Relaxed structures: LaInO3/SrHfO3 on BaSn0.5Ti0.5O3(001)

Each layer is strained to the substrate's lattice, and an alloy is one ordered cell. In a superlattice, the layers' middles were held while the interfaces relaxed.

A superlattice of the two layers (Hf13In11La11O72Sr13), relaxed in r2SCAN:
120
Lattice="5.745 0 0 0 5.745 0 0 0 49.7623" pbc="T T T"
Hf 2.839 2.878 -0.004
In 0.019 5.74 0.008
O 4.035 1.235 0.499
O 4.526 4.038 0.492
O 0.6 0.206 2.128
La 5.686 2.612 2.088
O 2.307 3.057 2.07
La 2.932 5.511 2.094
O 4.018 1.158 3.69
O 4.598 4.026 3.678
In 5.736 0.003 4.208
In 2.885 2.881 4.204
O 1.146 1.736 4.7
O 1.734 4.604 4.697
La 2.792 0.266 6.302
O 3.506 2.648 6.305
La 0.082 3.136 6.302
O 5.115 5.52 6.303
O 1.146 1.723 7.893
O 1.727 4.596 7.893
In 0 0 8.404
In 2.873 2.873 8.404
O 4.018 1.149 8.915
O 4.599 4.022 8.915
O 0.63 0.225 10.506
La 5.666 2.608 10.506
O 2.242 3.097 10.506
La 2.951 5.481 10.506
O 4.018 1.149 12.096
O 4.599 4.022 12.096
In 0 0 12.607
In 2.873 2.873 12.607
O 1.146 1.723 13.118
O 1.727 4.596 13.118
La 2.794 0.264 14.708
O 3.503 2.648 14.708
La 0.079 3.137 14.708
O 5.115 5.52 14.708
O 1.146 1.718 16.287
O 1.723 4.593 16.292
In 5.74 -0.001 16.808
In 2.872 2.869 16.808
O 4.011 1.142 17.328
O 4.598 4.02 17.337
O 0.619 0.222 18.902
La 5.665 2.608 18.932
O 2.244 3.088 18.895
La 2.938 5.474 18.918
O 4 1.134 20.529
O 4.585 4.001 20.565
In 2.843 2.852 21.007
In 0 5.738 21.004
O 1.087 1.748 21.458
O 1.652 4.526 21.484
Sr 2.809 0.21 23.045
La 0.059 3.126 23.025
O 3.42 2.76 23.155
O 5.263 5.578 23.16
O 1.195 1.692 24.785
O 1.614 4.506 24.817
Hf 5.72 0.028 25.155
Hf 2.891 2.889 25.156
O 4.093 1.242 25.516
O 4.512 4.114 25.5
O 0.412 0.105 27.207
Sr 5.713 2.73 27.225
O 2.468 2.963 27.207
Sr 2.906 5.593 27.235
O 4.111 1.243 28.969
O 4.508 4.118 28.963
Hf 0.005 0.007 29.259
Hf 2.87 2.876 29.26
O 1.233 1.648 29.558
O 1.642 4.52 29.552
Sr 2.846 0.152 31.316
O 3.259 2.794 31.309
Sr 0.028 3.026 31.317
O 5.361 5.663 31.309
O 1.228 1.645 33.073
O 1.644 4.517 33.073
Hf 0 0 33.362
Hf 2.873 2.873 33.362
O 4.101 1.228 33.651
O 4.517 4.1 33.651
O 0.384 0.084 35.412
Sr 5.717 2.723 35.412
O 2.488 2.956 35.412
Sr 2.9 5.595 35.412
O 4.101 1.228 37.173
O 4.517 4.1 37.173
Hf 0 0 37.462
Hf 2.873 2.873 37.462
O 1.228 1.645 37.751
O 1.644 4.517 37.751
Sr 2.845 0.15 39.512
O 3.257 2.789 39.512
Sr 0.028 3.022 39.512
O 5.361 5.661 39.512
O 1.23 1.644 41.269
O 1.643 4.515 41.271
Hf 0.001 0 41.568
Hf 2.871 2.872 41.563
O 4.101 1.23 41.851
O 4.514 4.102 41.853
O 0.39 0.088 43.613
Sr 5.714 2.722 43.613
O 2.482 2.954 43.616
Sr 2.901 5.596 43.613
O 4.107 1.244 45.357
O 4.506 4.109 45.355
Hf 5.738 0.007 45.678
Hf 2.876 2.877 45.659
O 1.237 1.646 45.968
O 1.642 4.513 45.958
Sr 2.838 0.168 47.692
O 3.287 2.77 47.736
Sr 0.034 3.062 47.701
O 5.313 5.63 47.684
O 1.163 1.781 49.502
O 1.795 4.603 49.492
